Relaxed surfaces of CoTe (P63/mmc)

Miller indices refer to the conventional cell with roughly a = 3.9 Å, c = 5.4 Å. A slab's termination, or an adsorbate's site, needn't be the most stable one. Unless it was free, the lattice is the bulk crystal's, which may come from another functional.

A (10-11) slab (32 Co and 32 Te atoms), relaxed in r2SCAN with the first 28 atoms held:
64
Lattice="7.9915 0 0 -4.1345 12.7629 0 0 0 25.9656" pbc="T T F"
Te -0.22 3.991 11.258
Te 3.776 3.991 11.258
Te -2.287 10.372 11.258
Te 1.708 10.372 11.258
Co 1.79 5.757 11.52
Co 5.786 5.757 11.52
Co -0.278 12.139 11.52
Co 3.718 12.139 11.52
Te 1.871 1.143 11.781
Te 5.867 1.143 11.781
Te -0.196 7.524 11.781
Te 3.8 7.524 11.781
Co 1.79 3.526 12.983
Co 5.786 3.526 12.983
Co -0.278 9.908 12.983
Co 3.718 9.908 12.983
Te 1.708 5.91 14.185
Te 5.704 5.91 14.185
Te -0.359 12.291 14.185
Te 3.637 12.291 14.185
Co 1.79 1.295 14.446
Co 5.786 1.295 14.446
Co -0.278 7.677 14.446
Co 3.718 7.677 14.446
Te -0.196 3.062 14.707
Te 3.8 3.062 14.707
Te -2.263 9.443 14.707
Te 1.732 9.443 14.707
Te 1.814 2.171 8.129
Te 5.809 2.171 8.129
Te -0.349 11.748 8.062
Te 3.647 11.748 8.062
Te -0.325 8.564 8.185
Te 3.671 8.564 8.185
Co -2.339 10.139 8.716
Co 1.657 10.139 8.716
Co -0.18 3.78 8.791
Co 3.815 3.78 8.791
Te 1.827 5.476 8.816
Te 5.823 5.476 8.816
Co -2.375 12.591 9.589
Co 1.621 12.591 9.589
Co -0.128 1.478 9.99
Co 3.868 1.478 9.99
Co -2.177 7.909 10.026
Co 1.819 7.909 10.026
Co -0.306 5.525 15.94
Co 3.689 5.525 15.94
Co -2.355 11.956 15.975
Co 1.64 11.956 15.975
Co -0.108 0.843 16.377
Co 3.887 0.843 16.377
Te -0.315 7.959 17.15
Te 3.681 7.959 17.15
Co -0.144 3.295 17.25
Co 3.851 3.295 17.25
Co -2.303 9.654 17.175
Co 1.693 9.654 17.175
Te 1.837 4.87 17.78
Te 5.833 4.87 17.78
Te -0.301 11.263 17.836
Te 3.694 11.263 17.836
Te 1.861 1.686 17.903
Te 5.857 1.686 17.903

A (10-11) slab (16 Co and 16 Te atoms), relaxed in r2SCAN with the first 16 atoms held:
32
Lattice="6.7079 0 0 2.4628 7.6026 0 0 0 24.7636" pbc="T T F"
Co 5.136 0.363 10.056
Co 6.368 4.165 10.056
Te 2.844 1.021 11.258
Te 4.075 4.822 11.258
Co 1.782 3.477 11.52
Co 3.014 7.278 11.52
Te 6.198 2.132 11.781
Te 7.429 5.933 11.781
Co 3.905 2.789 12.983
Co 5.136 6.591 12.983
Te 1.612 3.447 14.185
Te 2.844 7.248 14.185
Co 6.027 2.102 14.446
Co 7.259 5.903 14.446
Te 3.735 0.757 14.707
Te 4.966 4.558 14.707
Co 0.759 1.735 7.57
Co 1.99 5.536 7.57
Te 5.099 2.442 7.977
Te 6.33 6.243 7.977
Co 3.023 1.024 8.616
Co 4.255 4.825 8.616
Te 1.952 3.452 8.87
Te 3.184 7.253 8.87
Co 1.43 1.381 15.978
Co 2.661 5.183 15.978
Co 3.641 0.708 17.172
Te 5.833 2.089 17.161
Co 4.872 4.509 17.172
Te 7.064 5.891 17.161
Te 2.76 3.123 17.753
Te 3.991 6.924 17.753

A (20-21) slab (28 Co and 28 Te atoms), relaxed in r2SCAN with the first 18 atoms held:
56
Lattice="7.9915 0 0 -2.0673 11.2317 0 0 0 25.7799" pbc="T T F"
Co 1.79 8.342 11.287
Co 5.786 8.342 11.287
Te -0.196 9.979 11.999
Te 3.8 9.979 11.999
Co 1.79 5.807 12.118
Co 5.786 5.807 12.118
Te -0.22 1.634 12.237
Te 3.776 1.634 12.237
Co 1.79 3.271 12.949
Co 5.786 3.271 12.949
Te -0.196 4.909 13.662
Te 3.8 4.909 13.662
Co 1.79 0.736 13.781
Co 5.786 0.736 13.781
Te 1.708 7.795 13.9
Te 5.704 7.795 13.9
Co -0.278 9.432 14.612
Co 3.718 9.432 14.612
Te 1.712 5.569 7.209
Te 5.708 5.569 7.209
Te 1.683 8.788 7.827
Te 5.678 8.788 7.827
Co -0.32 7.077 8.036
Co 3.676 7.077 8.036
Te 1.835 0.611 8.698
Te 5.831 0.611 8.698
Co -0.133 4.684 8.885
Co 3.863 4.684 8.885
Co -0.343 9.229 9.516
Co 3.653 9.229 9.516
Co -0.134 2.09 9.673
Co 3.862 2.09 9.673
Te 1.866 3.731 10.28
Te 5.862 3.731 10.28
Co 1.801 10.764 10.327
Co 5.796 10.764 10.327
Te -0.23 6.728 10.583
Te 3.766 6.728 10.583
Te 1.726 11.064 15.205
Te 5.722 11.064 15.205
Co -0.309 6.896 15.51
Co 3.687 6.896 15.51
Te 1.714 2.763 15.602
Te 5.71 2.763 15.602
Co -0.286 4.341 16.181
Co 3.71 4.341 16.181
Co -0.298 1.773 17.014
Co 3.697 1.773 17.014
Te 1.757 5.804 17.074
Te 5.753 5.804 17.074
Te -0.321 8.953 17.267
Te 3.675 8.953 17.267
Co 1.684 10.561 17.668
Co 5.68 10.561 17.668
Te 1.772 0.824 18.598
Te 5.768 0.824 18.598

A (11-22) slab (16 Co and 16 Te atoms, net moment 0.2 μB), relaxed in r2SCAN:
32
Lattice="6.7079 0 0 0 6.8807 0 0 0 27.1937" pbc="T T F"
Te 1.079 4.71 7.854
Te 4.336 5.916 7.887
Te 6.699 1.455 8.692
Co 5.373 3.71 8.81
Co 2.182 0.032 8.873
Te 3.235 2.354 9.43
Co 6.468 6.023 9.596
Co 0.921 3.511 10.183
Co 4.345 0.081 10.4
Te 1.908 5.795 11.192
Te 5.252 4.485 11.266
Co 2.939 3.406 11.912
Co 6.317 6.8 12.097
Te 0.68 2.273 12.647
Te 4.062 1.109 12.776
Co 5.111 3.404 13.612
Co 1.808 6.844 13.582
Te 2.857 4.549 14.418
Te 6.239 5.713 14.547
Co 0.602 3.359 15.097
Co 3.979 6.846 15.281
Te 1.666 1.044 15.927
Te 5.01 2.355 16.002
Co 2.574 3.522 16.794
Co 5.997 0.071 17.011
Co 0.45 2.583 17.598
Te 3.684 5.794 17.763
Co 4.736 3.472 18.32
Co 1.545 0.27 18.384
Te 0.219 4.895 18.502
Te 5.839 1.269 19.34
Te 2.583 2.476 19.306
